Relaxed structures: R-3m Y2C(0001) on Pm-3m Ni3Si(111)

7 cells of Y2C(0001) on 4 of Ni3Si(111), with [5-4-10] along [10-1]; the film is strained by +2.4% and +2.4% in the plane and −1.4% along its normal. The learned potential PET-MAD placed the film on the substrate, for up to three pairs of terminations. DFT then relaxed up to 6 Å on each side of the interface, with the rest of the substrate held and the rest of the film rigid, and the same atoms of each slab alone.

The interface (14 C, 72 Ni, 24 Si and 28 Y atoms), relaxed in r2SCAN+rVV10:
138
Lattice="9.7804 0 0 -4.8902 8.4701 0 0 0 34.56" pbc="T T F"
Ni 0.002 1.432 6.702
Si 2.444 1.417 6.711
Ni 4.892 1.432 6.702
Si 7.334 1.417 6.711
Ni -1.203 3.525 6.707
Ni 1.215 3.525 6.7
Ni 3.687 3.525 6.707
Ni 6.105 3.525 6.7
Ni -2.443 5.667 6.702
Si -0.001 5.652 6.711
Ni 2.447 5.667 6.702
Si 4.889 5.652 6.711
Ni -3.648 7.76 6.707
Ni -1.23 7.761 6.7
Ni 1.242 7.76 6.707
Ni 3.66 7.761 6.7
Si 0.004 2.826 8.647
Si 4.894 2.826 8.647
Si -2.441 7.061 8.647
Si 2.449 7.061 8.647
Ni 1.216 0.71 8.685
Ni 3.663 0.707 8.681
Ni 6.106 0.71 8.685
Ni 8.553 0.707 8.681
Ni 2.444 2.828 8.684
Ni 7.334 2.828 8.684
Ni -1.229 4.945 8.685
Ni 1.218 4.942 8.681
Ni 3.661 4.945 8.685
Ni 6.108 4.942 8.681
Ni -0.001 7.063 8.684
Ni 4.889 7.063 8.684
Si 0.001 0.002 10.666
Ni 2.443 -0.001 10.657
Si 4.891 0.002 10.666
Ni 7.333 -0.001 10.657
Ni -1.222 2.117 10.657
Ni 1.22 2.121 10.659
Ni 3.668 2.117 10.657
Ni 6.111 2.121 10.659
Si -2.444 4.237 10.666
Ni -0.002 4.234 10.657
Si 2.446 4.237 10.666
Ni 4.888 4.234 10.657
Ni -3.667 6.352 10.657
Ni -1.225 6.356 10.659
Ni 1.223 6.352 10.657
Ni 3.666 6.356 10.659
Si 2.437 1.411 12.617
Ni 4.881 1.415 12.646
Si 7.332 1.415 12.616
Ni -1.225 3.536 12.646
Si 4.893 5.648 12.618
Si -0.005 5.656 12.617
Ni 3.665 7.763 12.645
Ni 0.003 1.423 12.682
Ni 1.21 3.539 12.655
Ni 3.661 3.522 12.655
Ni 6.099 3.534 12.683
Ni -2.455 5.65 12.672
Ni 2.454 5.653 12.654
Ni -3.669 7.773 12.669
Ni -1.223 7.761 12.672
Ni 1.22 7.755 12.681
Ni 3.651 0.749 14.639
Ni 8.522 0.676 14.629
Ni 6.097 0.756 14.624
Ni 2.411 2.803 14.63
Ni 7.38 2.815 14.633
Ni -1.189 4.94 14.642
Ni 3.699 4.934 14.632
Ni 1.21 4.984 14.623
Ni 4.86 7.032 14.637
Si -2.447 7.061 14.626
Ni 1.216 0.694 14.695
Si -0.001 2.826 14.679
Si 4.881 2.834 14.679
Ni 6.123 4.945 14.696
Ni -0.016 7.076 14.702
Si 2.439 7.057 14.678
Si 2.437 4.24 16.419
Si 4.894 0.041 16.581
Si 9.75 -0.001 16.578
Ni 6.133 2.189 16.64
Si -2.433 4.217 16.582
Ni 2.361 8.467 16.643
Ni 1.223 2.129 16.746
Ni 8.589 2.058 16.658
Ni 3.665 2.158 16.72
Ni 0.021 4.215 16.711
Ni -1.312 6.28 16.675
Ni 3.63 6.353 16.721
Ni -3.695 6.466 16.654
Ni -2.346 8.438 16.662
Ni 4.872 4.251 16.762
Ni 1.218 6.342 16.751
Y 1.786 0.687 19.147
Y 5.271 1.9 19.193
Y -1 3.056 19.196
Y 2.474 4.293 19.211
Y 5.928 5.497 19.151
Y -0.31 6.677 19.153
Y 3.133 7.915 19.194
C -0.332 1.061 20.557
C 3.165 2.28 20.557
C 6.659 3.48 20.555
C 0.378 4.685 20.559
C 3.851 5.897 20.56
C -2.427 7.109 20.563
C 1.068 8.323 20.554
Y 3.862 0.245 21.823
Y 7.361 1.466 21.848
Y 1.075 2.666 21.848
Y 4.575 3.89 21.848
Y -1.728 5.105 21.825
Y 1.765 6.311 21.849
Y 5.274 7.518 21.823
Y -0.338 1.045 25.195
Y 3.155 2.255 25.195
Y 6.648 3.465 25.195
Y 0.361 4.675 25.195
Y 3.854 5.885 25.195
Y -2.434 7.095 25.195
Y 1.059 8.305 25.195
C 3.848 0.238 26.57
C 7.341 1.448 26.57
C 1.054 2.658 26.57
C 4.547 3.868 26.57
C -1.741 5.078 26.57
C 1.752 6.288 26.57
C 5.245 7.498 26.57
Y 1.756 0.641 27.823
Y 5.248 1.851 27.823
Y -1.039 3.061 27.823
Y 2.454 4.271 27.823
Y 5.947 5.481 27.823
Y -0.34 6.691 27.823
Y 3.153 7.901 27.823

The strained slab of R-3m Y2C(0001) alone (14 C and 28 Y atoms), relaxed in r2SCAN+rVV10:
42
Lattice="9.7804 0 0 -4.8902 8.4701 0 0 0 22.4" pbc="T T F"
Y 1.803 0.682 6.969
Y 5.296 1.892 6.969
Y -0.991 3.102 6.969
Y 2.502 4.312 6.969
Y 5.995 5.522 6.969
Y -0.293 6.732 6.969
Y 3.2 7.942 6.97
C -0.287 1.084 8.128
C 3.206 2.294 8.128
C 6.699 3.504 8.128
C 0.412 4.714 8.128
C 3.905 5.924 8.128
C -2.383 7.134 8.128
C 1.11 8.344 8.128
Y 3.895 0.273 9.593
Y 7.388 1.483 9.593
Y 1.101 2.693 9.593
Y 4.594 3.903 9.593
Y -1.694 5.113 9.593
Y 1.799 6.323 9.593
Y 5.293 7.533 9.593
Y -0.341 1.075 12.876
Y 3.152 2.285 12.876
Y 6.645 3.495 12.876
Y 0.358 4.705 12.876
Y 3.851 5.915 12.876
Y -2.437 7.125 12.876
Y 1.056 8.335 12.876
C 3.845 0.268 14.251
C 7.338 1.478 14.251
C 1.051 2.688 14.251
C 4.544 3.898 14.251
C -1.744 5.108 14.251
C 1.749 6.318 14.251
C 5.242 7.528 14.251
Y 1.752 0.671 15.504
Y 5.245 1.882 15.504
Y -1.042 3.092 15.504
Y 2.451 4.302 15.504
Y 5.944 5.512 15.504
Y -0.343 6.722 15.504
Y 3.15 7.932 15.504
